Relaxed structures: Fm-3m Pt(100) on Fm-3m ScSb(100)

9 cells of Pt(100) on 4 of ScSb(100), with [01-1] along [011]; the film is strained by −0.5% and −0.5% in the plane and +0.9% along its normal. The learned potential PET-MAD placed the film on the substrate, for up to three pairs of terminations. DFT then relaxed up to 6 Å on each side of the interface, with the rest of the substrate held and the rest of the film rigid, and the same atoms of each slab alone.

The interface (Pt54Sb16Sc16), relaxed in r2SCAN+rVV10:
86
Lattice="8.3039 0 0 0 8.3039 0 0 0 34.56" pbc="T T F"
Sb 0 0.005 6.738
Sb 4.152 0.005 6.738
Sb 0 4.157 6.738
Sb 4.152 4.157 6.738
Sc 2.073 2.085 7.036
Sc 6.225 2.085 7.036
Sc 2.073 6.237 7.036
Sc 6.225 6.237 7.036
Sc 0.001 0.003 9.773
Sc 4.153 0.003 9.773
Sc 0.001 4.155 9.773
Sc 4.153 4.155 9.773
Sb 2.076 2.079 9.864
Sb 6.228 2.079 9.864
Sb 2.076 6.231 9.864
Sb 6.228 6.231 9.864
Sb 0.004 0.014 12.717
Sb 4.134 0.015 12.722
Sb 0.004 4.144 12.717
Sb 4.134 4.144 12.722
Sc 6.22 6.232 12.693
Sc 6.221 2.079 12.763
Sc 2.07 6.231 12.763
Sc 2.069 2.08 12.861
Sb 6.219 6.231 15.512
Sb 6.203 2.079 15.643
Sb 2.052 6.231 15.643
Sc 4.194 4.222 15.671
Sc 8.228 4.207 15.661
Sc 4.195 8.241 15.671
Sc 8.227 8.255 15.661
Sb 2.059 2.079 16.055
Pt 6.195 0.642 17.862
Pt 6.195 3.516 17.862
Pt 0.598 6.231 17.855
Pt 3.472 6.231 17.869
Pt 0.646 0.684 18.054
Pt 3.439 0.681 18.056
Pt 0.646 3.474 18.054
Pt 3.439 3.476 18.056
Pt 6.184 6.231 18.063
Pt 4.839 2.079 20.004
Pt 7.545 2.079 20.003
Pt 4.795 4.835 19.985
Pt 7.586 4.836 19.98
Pt 2.036 4.878 20.003
Pt 2.037 7.584 20.003
Pt 4.795 7.627 19.985
Pt 7.586 7.626 19.98
Pt 2.039 2.079 20.08
Pt 6.19 6.231 21.948
Pt 0.648 0.689 22.003
Pt 3.428 0.689 22.004
Pt 6.191 0.684 21.987
Pt 0.648 3.469 22.003
Pt 3.428 3.469 22.004
Pt 6.191 3.474 21.987
Pt 0.642 6.231 21.987
Pt 3.433 6.231 21.987
Pt 2.039 2.078 23.951
Pt 4.807 2.078 23.951
Pt 7.574 2.078 23.951
Pt 2.039 4.846 23.951
Pt 4.807 4.846 23.951
Pt 7.574 4.846 23.951
Pt 2.039 7.614 23.951
Pt 4.807 7.614 23.951
Pt 7.574 7.614 23.951
Pt 0.655 0.694 25.928
Pt 3.423 0.694 25.928
Pt 6.191 0.694 25.928
Pt 0.655 3.462 25.928
Pt 3.423 3.462 25.928
Pt 6.191 3.462 25.928
Pt 0.655 6.23 25.928
Pt 3.423 6.23 25.928
Pt 6.191 6.23 25.928
Pt 2.04 2.08 27.857
Pt 4.808 2.08 27.857
Pt 7.576 2.08 27.857
Pt 2.04 4.848 27.857
Pt 4.808 4.848 27.857
Pt 7.576 4.848 27.857
Pt 2.04 7.616 27.857
Pt 4.808 7.616 27.857
Pt 7.576 7.616 27.857

The strained slab of Fm-3m Pt(100) alone (Pt54), relaxed in r2SCAN+rVV10:
54
Lattice="8.3039 0 0 0 8.3039 0 0 0 23.04" pbc="T T F"
Pt 0.639 0.694 6.631
Pt 3.407 0.694 6.631
Pt 6.176 0.695 6.631
Pt 0.64 3.462 6.631
Pt 3.408 3.462 6.631
Pt 6.176 3.462 6.631
Pt 0.639 6.23 6.631
Pt 3.407 6.23 6.631
Pt 6.176 6.23 6.631
Pt 2.024 2.078 8.575
Pt 4.792 2.078 8.574
Pt 7.56 2.078 8.574
Pt 2.024 4.846 8.574
Pt 4.792 4.846 8.574
Pt 7.56 4.846 8.575
Pt 2.024 7.614 8.575
Pt 4.792 7.614 8.574
Pt 7.56 7.614 8.574
Pt 0.64 0.694 10.541
Pt 3.408 0.693 10.54
Pt 6.176 0.693 10.54
Pt 0.64 3.461 10.541
Pt 3.408 3.461 10.541
Pt 6.176 3.461 10.54
Pt 0.64 6.229 10.541
Pt 3.408 6.229 10.54
Pt 6.176 6.229 10.54
Pt 2.024 2.076 12.506
Pt 4.792 2.076 12.506
Pt 7.56 2.076 12.506
Pt 2.024 4.844 12.506
Pt 4.792 4.844 12.506
Pt 7.56 4.844 12.506
Pt 2.024 7.612 12.506
Pt 4.792 7.612 12.506
Pt 7.56 7.612 12.506
Pt 0.64 0.692 14.483
Pt 3.408 0.692 14.483
Pt 6.176 0.692 14.483
Pt 0.64 3.46 14.483
Pt 3.408 3.46 14.483
Pt 6.176 3.46 14.483
Pt 0.64 6.228 14.483
Pt 3.408 6.228 14.483
Pt 6.176 6.228 14.483
Pt 2.025 2.078 16.412
Pt 4.793 2.078 16.412
Pt 7.561 2.078 16.412
Pt 2.025 4.846 16.412
Pt 4.793 4.846 16.412
Pt 7.561 4.846 16.412
Pt 2.025 7.614 16.412
Pt 4.793 7.614 16.412
Pt 7.561 7.614 16.412
